Relaxed structures from a DFT study of Sb on Si's site next to interstitial C in Si (Fd-3m)

They can include metastable forms, forms that only their symmetry keeps from distorting, and reference structures, such as a clean host or a free molecule. Many lattices were held, and may come from another functional. Learned potentials proposed many of the starting structures, and made any amorphous part.

A supercell with the defect (1 C, 1 Sb and 63 Si atoms, charge +1), relaxed in r2SCAN:
65
Lattice="10.8884 0 0 0 0 10.8885 0 -10.8885 0" pbc="T T T"
Si 0.68 -10.252 0.676
Si 6.112 -10.223 0.662
Si 8.849 -7.49 0.664
Si 8.885 -2.039 0.669
Si 3.281 -7.572 0.788
Si 6.201 -4.644 0.768
Si 0.557 -4.88 0.9
Si 3.492 -1.962 0.887
Si 4.779 -8.857 2.044
Si 10.203 -8.869 2.017
Si 7.489 -6.14 2.037
Si 7.506 -0.673 2.012
Si 10.15 -3.38 2.134
Si 2.023 -0.639 2.126
Si 2.022 -6.169 2.172
Si 4.807 -3.387 2.167
Si 3.408 -10.178 3.422
Si 8.836 -10.203 3.393
Si 0.636 -7.539 3.436
Si 6.12 -7.485 3.403
Si 8.8 -4.778 3.423
Si 0.665 -2.031 3.45
Si 6.167 -2.003 3.428
Si 3.404 -4.768 3.458
Si 10.173 -6.14 4.744
Si 4.789 -0.641 4.742
Si 2.04 -8.845 4.757
Si 7.484 -8.842 4.761
Si 4.775 -6.137 4.778
Si 2.037 -3.392 4.783
Si 7.48 -3.392 4.753
Si 10.185 -0.657 4.775
Si 0.658 -10.162 6.101
Si 6.131 -10.2 6.134
Si 3.403 -7.516 6.103
Si 8.843 -7.492 6.13
Si 0.629 -4.779 6.076
Si 6.154 -4.771 6.097
Si 3.421 -1.987 6.077
Si 8.8 -2.033 6.099
Si 1.99 -6.177 7.382
Si 10.149 -3.399 7.405
Si 4.851 -3.334 7.377
Si 2.054 -0.595 7.402
Si 4.751 -8.864 7.479
Si 10.209 -8.833 7.497
Si 7.517 -6.096 7.471
Si 7.487 -0.672 7.492
Si 3.163 -4.487 8.436
Si 0.764 -2.102 8.601
Si 6.19 -7.532 8.761
Si 8.861 -4.739 8.847
Si 8.906 -10.261 8.851
Si 3.386 -10.209 8.854
Si 0.683 -7.468 8.855
Si 6.119 -2.03 8.852
C 1.997 -3.326 9.082
Si 2.007 -8.868 10.206
Si 7.511 -8.879 10.203
Si 10.21 -6.108 10.206
Sb 4.606 -5.981 10.151
Si 7.512 -3.367 10.193
Si 10.322 -0.79 10.163
Si 4.732 -0.7 10.204
Si 2.012 -3.432 10.812

A supercell with the defect (1 C, 1 Sb and 63 Si atoms, charge +1), relaxed in HSE06:
65
Lattice="10.8884 0 0 0 0 10.8885 0 -10.8885 0" pbc="T T T"
Si 0.679 -10.252 0.675
Si 6.113 -10.223 0.661
Si 8.85 -7.489 0.663
Si 8.885 -2.039 0.67
Si 3.283 -7.568 0.786
Si 6.199 -4.646 0.766
Si 0.556 -4.88 0.902
Si 3.495 -1.958 0.892
Si 4.78 -8.856 2.042
Si 10.203 -8.869 2.015
Si 7.489 -6.14 2.036
Si 7.506 -0.673 2.011
Si 10.15 -3.38 2.134
Si 2.022 -0.637 2.127
Si 2.022 -6.169 2.172
Si 4.808 -3.388 2.168
Si 3.408 -10.176 3.422
Si 8.837 -10.202 3.393
Si 0.636 -7.539 3.435
Si 6.12 -7.485 3.402
Si 8.8 -4.778 3.422
Si 6.168 -2.002 3.428
Si 3.403 -4.768 3.459
Si 0.665 -2.032 3.451
Si 10.173 -6.14 4.742
Si 4.788 -0.642 4.742
Si 2.038 -8.845 4.757
Si 7.484 -8.842 4.761
Si 4.775 -6.137 4.777
Si 2.037 -3.392 4.785
Si 7.481 -3.392 4.752
Si 10.185 -0.657 4.774
Si 0.659 -10.163 6.101
Si 6.131 -10.201 6.133
Si 3.403 -7.517 6.102
Si 8.842 -7.492 6.13
Si 0.629 -4.781 6.077
Si 6.153 -4.77 6.095
Si 3.421 -1.988 6.08
Si 8.8 -2.032 6.099
Si 1.991 -6.179 7.381
Si 10.149 -3.4 7.404
Si 4.851 -3.335 7.377
Si 2.053 -0.597 7.403
Si 4.75 -8.864 7.478
Si 10.209 -8.833 7.496
Si 7.516 -6.095 7.47
Si 7.487 -0.672 7.491
Si 3.162 -4.488 8.436
Si 0.766 -2.107 8.6
Si 6.185 -7.529 8.763
Si 8.859 -4.74 8.847
Si 8.906 -10.261 8.851
Si 3.385 -10.21 8.854
Si 0.682 -7.469 8.855
Si 6.119 -2.031 8.852
C 1.999 -3.329 9.089
Si 2.008 -8.867 10.205
Si 7.511 -8.878 10.203
Si 10.211 -6.106 10.205
Sb 4.606 -5.979 10.152
Si 7.512 -3.367 10.193
Si 10.325 -0.792 10.162
Si 4.732 -0.699 10.204
Si 2.013 -3.428 10.815

A supercell with the defect (1 C, 1 Sb and 63 Si atoms, charge +1), relaxed in PBEsol:
65
Lattice="10.8884 0 0 0 0 10.8885 0 -10.8885 0" pbc="T T T"
Si 0.68 -10.257 0.68
Si 6.11 -10.227 0.659
Si 8.849 -7.496 0.662
Si 8.887 -2.04 0.67
Si 3.28 -7.573 0.79
Si 6.2 -4.643 0.769
Si 0.546 -4.891 0.905
Si 3.495 -1.969 0.882
Si 4.785 -8.857 2.041
Si 10.203 -8.871 2.017
Si 7.489 -6.145 2.032
Si 7.507 -0.673 2.009
Si 10.15 -3.376 2.139
Si 2.022 -0.648 2.125
Si 2.025 -6.17 2.177
Si 4.807 -3.389 2.173
Si 3.409 -10.181 3.413
Si 8.835 -10.204 3.393
Si 0.631 -7.539 3.437
Si 6.12 -7.485 3.403
Si 8.798 -4.783 3.418
Si 6.168 -1.998 3.426
Si 3.402 -4.767 3.461
Si 0.668 -2.035 3.456
Si 2.04 -8.849 4.749
Si 10.173 -6.136 4.747
Si 7.48 -3.392 4.745
Si 4.789 -0.637 4.743
Si 7.484 -8.842 4.761
Si 4.774 -6.138 4.779
Si 2.039 -3.394 4.793
Si 10.183 -0.657 4.776
Si 0.654 -10.158 6.099
Si 6.131 -10.197 6.137
Si 3.403 -7.523 6.1
Si 8.842 -7.492 6.132
Si 0.629 -4.778 6.087
Si 6.159 -4.775 6.093
Si 3.422 -1.986 6.082
Si 8.796 -2.035 6.097
Si 1.99 -6.185 7.383
Si 10.147 -3.395 7.41
Si 4.868 -3.326 7.374
Si 2.058 -0.585 7.4
Si 4.752 -8.86 7.484
Si 10.209 -8.829 7.498
Si 7.519 -6.093 7.473
Si 7.489 -0.669 7.491
Si 3.17 -4.482 8.419
Si 0.76 -2.086 8.6
Si 6.187 -7.524 8.767
Si 8.859 -4.736 8.849
Si 8.91 -10.262 8.851
Si 3.386 -10.205 8.857
Si 0.683 -7.469 8.859
Si 6.125 -2.024 8.855
C 1.997 -3.318 9.065
Si 2.005 -8.87 10.209
Si 7.509 -8.882 10.2
Si 10.205 -6.111 10.204
Sb 4.592 -5.969 10.15
Si 7.512 -3.366 10.194
Si 10.324 -0.79 10.164
Si 4.728 -0.701 10.201
Si 2.015 -3.454 10.811

A supercell with the defect (1 C, 1 Sb and 63 Si atoms, charge +1), relaxed in RPBE:
65
Lattice="10.8884 0 0 0 0 10.8885 0 -10.8885 0" pbc="T T T"
Si 0.679 -10.255 0.677
Si 6.112 -10.226 0.658
Si 8.85 -7.494 0.662
Si 8.887 -2.039 0.669
Si 3.279 -7.576 0.792
Si 6.203 -4.643 0.771
Si 0.549 -4.888 0.902
Si 3.499 -1.964 0.887
Si 4.784 -8.859 2.042
Si 10.203 -8.87 2.016
Si 7.489 -6.145 2.034
Si 7.507 -0.673 2.009
Si 10.15 -3.378 2.136
Si 2.022 -0.645 2.124
Si 2.023 -6.17 2.175
Si 4.809 -3.389 2.173
Si 3.409 -10.18 3.415
Si 8.836 -10.204 3.393
Si 0.632 -7.539 3.437
Si 6.12 -7.486 3.402
Si 8.799 -4.781 3.42
Si 6.169 -1.998 3.427
Si 3.403 -4.768 3.46
Si 0.668 -2.035 3.453
Si 10.172 -6.139 4.746
Si 7.481 -3.391 4.748
Si 4.788 -0.639 4.742
Si 2.041 -8.847 4.752
Si 7.484 -8.843 4.761
Si 4.774 -6.139 4.778
Si 2.038 -3.394 4.79
Si 10.184 -0.658 4.774
Si 0.655 -10.16 6.098
Si 6.131 -10.198 6.135
Si 3.403 -7.52 6.101
Si 8.842 -7.493 6.131
Si 0.629 -4.778 6.083
Si 6.157 -4.774 6.093
Si 3.422 -1.986 6.08
Si 8.798 -2.033 6.098
Si 1.99 -6.183 7.383
Si 10.146 -3.397 7.409
Si 4.863 -3.329 7.374
Si 2.056 -0.588 7.4
Si 4.752 -8.862 7.482
Si 10.208 -8.832 7.498
Si 7.518 -6.095 7.472
Si 7.488 -0.669 7.492
Si 3.167 -4.483 8.426
Si 0.754 -2.085 8.602
Si 6.19 -7.528 8.764
Si 8.86 -4.738 8.848
Si 8.907 -10.261 8.852
Si 3.386 -10.207 8.855
Si 0.683 -7.47 8.857
Si 6.123 -2.027 8.853
C 2 -3.31 9.074
Si 2.005 -8.87 10.208
Si 7.51 -8.881 10.201
Si 10.206 -6.11 10.204
Sb 4.595 -5.973 10.151
Si 7.512 -3.367 10.194
Si 10.32 -0.788 10.164
Si 4.73 -0.701 10.201
Si 2.019 -3.446 10.817
